Computed properties of LiIn2SbS2 (I-4m2)

This crystal was built from LiIn2AsS2 (I-4m2; itself a constructed crystal) by replacing As by Sb.

The geometry is from r2SCAN (VASP, 520 eV cutoff) under symmetry constraints. Single-point runs followed with the hybrid HSE06 (VASP).

Computing times, on virtual CPUs of a shared Intel Xeon server
Method | k-points | One run
r2SCAN (VASP) | 9×9×9 | 5.3 min on 1 CPU
LAK (VASP) | 9×9×9 | 8.6 min on 1 CPU
HSE06 (VASP) | 8×8×8 | 16 min on 16 CPUs
HSE12 (VASP) | 5×5×5 | 9.3 min on 16 CPUs
One run is the wall time to compute the 6-atom cell from scratch, at fixed geometry with those k-points, plus any analysis of its bands, orbitals and charges, which differs between methods. HSE06 (VASP) takes its exact exchange from every second k-point along each axis.

Spin-orbit coupling is left out of the properties listed below, though the crystal holds Sb. The formation energy's elemental references include the S8 molecule. For the thermal conductivity, force constants were fitted to randomly displaced supercells, with k-meshes of their own, for the phonons' Boltzmann equation with three-phonon, four-phonon and isotope scattering. The crystal is perfect, ordered and at its 0 K volume, and conduction and scattering by electrons are left out. With r2SCAN or PBEsol, half of about 90 measured crystals came within a fifth and nine in ten within a factor of 2, not counting the softest and most anharmonic, for which no value is given. Where a gap was too narrow for Born charges, long-range dipole forces are left out, which in tests changed a value by up to about 10%. A learned potential lacks long-range dipole forces, and is typically 10 to 25% from DFT.

The crystal is tetragonal (I-4m2). Its primitive cell in fractional coordinates:
a, b, c = 4.311, 4.311, 9.074 Å; α, β, γ = 103.74°, 76.26°, 90°
Li 0 0 0
S 0.5688 0.9312 0.8624
S 0.9312 0.5688 0.1376
Sb 0.25 0.25 0.5
In 0.3515 0.6485 0.297
In 0.6485 0.3515 0.703

At 0 K, PBEsol in the program VASP finds no imaginary vibration at the zone centre.

Band gap (eV): r2SCAN gives 0.33, HSE06 gives 0.71
Formation energy (eV/atom): r2SCAN gives −0.758
Volume per atom (Å³): r2SCAN gives 26.47
Mean lattice thermal conductivity at 300 K (W/(m K)): r2SCAN gives 9.0

In r2SCAN the gap is direct; the valence edge is mainly Sb p and S p. GAM in the program VASP disagrees on the formation energy, giving −0.468 eV/atom. Local-orbital vdW-DF-cx in the program SIESTA disagrees on the band gap, giving 0.00 eV.